Relaxed crystal structures

Rb2ZrBr4Cl2 (I4/mmm), relaxed in r2SCAN+rVV10:
{"group": "I4/mmm", "cell": {"a": 7.468, "c": 10.176}, "sites": [["Rb", "4d", 0, 0.5, 0.25], ["Zr", "2a", 0, 0, 0], ["Br", "8h", 0.2493, 0.2493, 0], ["Cl", "4e", 0, 0, 0.2412]]}

RbSrCl3 (I4/mcm), relaxed in r2SCAN+rVV10:
{"group": "I4/mcm", "cell": {"a": 7.643, "c": 11.362}, "sites": [["Rb", "4b", 0, 0.5, 0.25], ["Sr", "4c", 0, 0, 0], ["Cl", "4a", 0, 0, 0.25], ["Cl", "8h", 0.1694, 0.6694, 0]]}

CsRb3Cl4 (Im-3m), relaxed in r2SCAN+rVV10:
{"group": "Im-3m", "cell": {"a": 7.891}, "sites": [["Cs", "2a", 0, 0, 0], ["Rb", "6b", 0, 0.5, 0.5], ["Cl", "8c", 0.25, 0.25, 0.25]]}

CsRb3Cl4 (Im-3m), relaxed in PBE0:
{"group": "Im-3m", "cell": {"a": 8.051}, "sites": [["Cs", "2a", 0, 0, 0], ["Rb", "6b", 0, 0.5, 0.5], ["Cl", "8c", 0.25, 0.25, 0.25]]}

RbSrCaCl5 (Ima2), relaxed in r2SCAN+rVV10:
{"group": "Ima2", "cell": {"a": 13.579, "b": 7.902, "c": 7.958}, "sites": [["Rb", "4a", 0, 0, 0], ["Ca", "4b", 0.25, 0.6623, 0.1578], ["Sr", "4b", 0.25, 0.3427, 0.8393], ["Cl", "4b", 0.25, 0.9973, 0.9996], ["Cl", "8c", 0.12, 0.3662, 0.1451], ["Cl", "8c", 0.1215, 0.6574, 0.8486]]}

RbSrCaCl5 (P21/c), relaxed in r2SCAN+rVV10:
{"group": "P2_1/c", "cell": {"a": 8.714, "b": 7.815, "c": 12.358, "beta": 89.76}, "sites": [["Rb", "4e", 0.506, 0.0552, 0.1681], ["Sr", "4e", -0.0004, 0.0363, 0.1758], ["Ca", "4e", 0.2498, 0.4393, 0.9949], ["Cl", "4e", 0.9636, 0.1636, 0.4079], ["Cl", "4e", 0.2194, 0.0531, 0.9961], ["Cl", "4e", 0.5328, 0.1718, 0.4244], ["Cl", "4e", 0.2268, 0.3225, 0.2099], ["Cl", "4e", 0.7801, 0.3469, 0.1845]]}

RbSrCaCl5 (P21/c), relaxed in r2SCAN+rVV10:
{"group": "P2_1/c", "cell": {"a": 8.927, "b": 7.743, "c": 12.26, "beta": 89.42}, "sites": [["Rb", "4e", 0.5141, 0.0624, 0.1648], ["Ca", "4e", 0.0024, 0.0138, 0.1795], ["Sr", "4e", 0.2454, 0.4269, 0.9914], ["Cl", "4e", 0.9586, 0.1576, 0.3953], ["Cl", "4e", 0.1985, 0.0421, 0.9992], ["Cl", "4e", 0.539, 0.182, 0.4238], ["Cl", "4e", 0.2218, 0.3043, 0.222], ["Cl", "4e", 0.7962, 0.3303, 0.186]]}

RbSrCaCl5 (Fmmm), relaxed in r2SCAN+rVV10:
{"group": "Fmmm", "cell": {"a": 11.084, "b": 11.365, "c": 13.543}, "sites": [["Rb", "8f", 0.25, 0.25, 0.25], ["Ca", "8g", 0.158, 0, 0], ["Sr", "8h", 0, 0.3407, 0], ["Cl", "8e", 0.25, 0.25, 0], ["Cl", "16m", 0, 0.141, 0.1286], ["Cl", "16n", 0.3461, 0, 0.1299]]}

RbCa2BrCl4 (I4/mcm), relaxed in r2SCAN+rVV10:
{"group": "I4/mcm", "cell": {"a": 7.892, "c": 13.723}, "sites": [["Rb", "4a", 0, 0, 0.25], ["Ca", "8h", 0.158, 0.658, 0], ["Br", "4c", 0, 0, 0], ["Cl", "16l", 0.1467, 0.6467, 0.3749]]}

CsRb2KCl4 (I4/mmm), relaxed in r2SCAN+rVV10:
{"group": "I4/mmm", "cell": {"a": 7.836, "c": 7.835}, "sites": [["Cs", "2a", 0, 0, 0], ["K", "2b", 0, 0, 0.5], ["Rb", "4c", 0, 0.5, 0], ["Cl", "8f", 0.25, 0.25, 0.25]]}

CsRb3Cl4 (P4/mmm), relaxed in r2SCAN+rVV10:
{"group": "P4/mmm", "cell": {"a": 3.935, "c": 15.782}, "sites": [["Cs", "1a", 0, 0, 0], ["Rb", "2g", 0, 0, 0.255], ["Rb", "1b", 0, 0, 0.5], ["Cl", "2h", 0.5, 0.5, 0.1338], ["Cl", "2h", 0.5, 0.5, 0.3775]]}

CsRb3Cl4 (R-3m), relaxed in r2SCAN+rVV10:
{"group": "R-3m", "cell": {"a": 5.574, "c": 27.35}, "sites": [["Cs", "3a", 0, 0, 0], ["Rb", "6c", 0, 0, 0.2488], ["Rb", "3b", 0, 0, 0.5], ["Cl", "6c", 0, 0, 0.1272], ["Cl", "6c", 0, 0, 0.3777]]}

CsRb3Cl4 (R-3m), relaxed in r2SCAN+rVV10:
{"group": "R-3m", "cell": {"a": 4.684, "c": 46.197}, "sites": [["Cs", "3a", 0, 0, 0], ["Rb", "6c", 0, 0, 0.2473], ["Rb", "3b", 0, 0, 0.5], ["Cl", "6c", 0, 0, 0.1264], ["Cl", "6c", 0, 0, 0.3792]]}
